Relaxed structures: Cu5Ge

A uniaxial stress strained Cu5Ge along [11-20]. Positive strain is tensile. The atoms and the rest of the lattice relaxed, so that the only stress is the imposed one.

Cu5Ge (R32), -0.75% uniaxial strain along [11-20], relaxed in r2SCAN:
{"group": "C2", "cell": {"a": 7.753, "b": 4.422, "c": 4.927, "beta": 121.64}, "sites": [["Cu", "2a", 0, 0.6658, 0], ["Cu", "4c", 0.1662, 0.1642, 0.0004], ["Cu", "4c", 0.1666, 0.0018, 0.5002], ["Ge", "2b", 0, 0.5021, 0.5]]}

Cu5Ge (R32), -0.75% uniaxial strain along [11-20], relaxed in PBEsol:
{"group": "C2", "cell": {"a": 7.725, "b": 4.406, "c": 4.907, "beta": 121.65}, "sites": [["Cu", "2a", 0, 0.6667, 0], ["Cu", "4c", 0.1658, 0.164, 0.0004], ["Cu", "4c", 0.1671, 0.0017, 0.5018], ["Ge", "2b", 0, 0.5019, 0.5]]}

Cu5Ge (R32), -0.75% uniaxial strain along [11-20], relaxed in HSE06:
{"group": "C2", "cell": {"a": 7.835, "b": 4.462, "c": 4.999, "beta": 121.54}, "sites": [["Cu", "2a", 0, 0.6621, 0], ["Cu", "4c", 0.165, 0.0033, 0.4956], ["Cu", "4c", 0.1675, 0.1638, 0.0008], ["Ge", "2b", 0, 0.5037, 0.5]]}

Cu5Ge (R32), +0.75% uniaxial strain along [11-20], relaxed in r2SCAN:
{"group": "C2", "cell": {"a": 7.685, "b": 4.489, "c": 4.907, "beta": 121.47}, "sites": [["Cu", "2a", 0, 0.6695, 0], ["Cu", "4c", 0.1661, 0.1677, 0.9997], ["Cu", "4c", 0.1668, 0.9984, 0.5], ["Ge", "2b", 0, 0.4982, 0.5]]}

Cu5Ge (R32), +0.75% uniaxial strain along [11-20], relaxed in PBEsol:
{"group": "C2", "cell": {"a": 7.659, "b": 4.473, "c": 4.887, "beta": 121.49}, "sites": [["Cu", "2a", 0, 0.6701, 0], ["Cu", "4c", 0.1657, 0.1672, 0.9997], ["Cu", "4c", 0.1673, 0.9986, 0.5016], ["Ge", "2b", 0, 0.4984, 0.5]]}

Cu5Ge (R32), +0.75% uniaxial strain along [11-20], relaxed in HSE06:
{"group": "C2", "cell": {"a": 7.753, "b": 4.529, "c": 4.976, "beta": 121.25}, "sites": [["Cu", "2a", 0, 0.6677, 0], ["Cu", "4c", 0.1653, 0.9978, 0.4954], ["Cu", "4c", 0.1671, 0.1695, 0.9995], ["Ge", "2b", 0, 0.4978, 0.5]]}

Cu5Ge (R32), +1.5% uniaxial strain along [11-20], relaxed in r2SCAN:
{"group": "C2", "cell": {"a": 7.657, "b": 4.522, "c": 4.897, "beta": 121.41}, "sites": [["Cu", "2a", 0, 0.6709, 0], ["Cu", "4c", 0.166, 0.169, 0.9994], ["Cu", "4c", 0.1668, 0.9971, 0.4998], ["Ge", "2b", 0, 0.4967, 0.5]]}

Cu5Ge (R32), +1.5% uniaxial strain along [11-20], relaxed in PBEsol:
{"group": "C2", "cell": {"a": 7.631, "b": 4.506, "c": 4.877, "beta": 121.43}, "sites": [["Cu", "2a", 0, 0.6714, 0], ["Cu", "4c", 0.1657, 0.1684, 0.9994], ["Cu", "4c", 0.1674, 0.9974, 0.5015], ["Ge", "2b", 0, 0.497, 0.5]]}

Cu5Ge (R32), +1.5% uniaxial strain along [11-20], relaxed in HSE06:
{"group": "C2", "cell": {"a": 7.722, "b": 4.563, "c": 4.966, "beta": 121.17}, "sites": [["Cu", "2a", 0, 0.6696, 0], ["Cu", "4c", 0.1653, 0.996, 0.4953], ["Cu", "4c", 0.167, 0.1714, 0.9991], ["Ge", "2b", 0, 0.4956, 0.5]]}

Cu5Ge (R32), +1.5% uniaxial strain along [11-20], other dimensions held, relaxed in r2SCAN:
{"group": "C2", "cell": {"a": 7.717, "b": 4.522, "c": 4.917, "beta": 121.54}, "sites": [["Cu", "2a", 0, 0.6698, 0], ["Cu", "4c", 0.1661, 0.1681, 0.9996], ["Cu", "4c", 0.1667, 0.9981, 0.4997], ["Ge", "2b", 0, 0.4978, 0.5]]}

Cu5Ge (R32), +1.5% uniaxial strain along [11-20], other dimensions held, relaxed in PBEsol:
{"group": "C2", "cell": {"a": 7.69, "b": 4.506, "c": 4.897, "beta": 121.56}, "sites": [["Cu", "2a", 0, 0.6705, 0], ["Cu", "4c", 0.1657, 0.1675, 0.9996], ["Cu", "4c", 0.1673, 0.9983, 0.5014], ["Ge", "2b", 0, 0.498, 0.5]]}

Cu5Ge (R32), +1.5% uniaxial strain along [11-20], other dimensions held, relaxed in HSE06:
{"group": "C2", "cell": {"a": 7.787, "b": 4.563, "c": 4.987, "beta": 121.37}, "sites": [["Cu", "2a", 0, 0.6681, 0], ["Cu", "4c", 0.1652, 0.9973, 0.495], ["Cu", "4c", 0.1671, 0.1701, 0.9993], ["Ge", "2b", 0, 0.4971, 0.5]]}
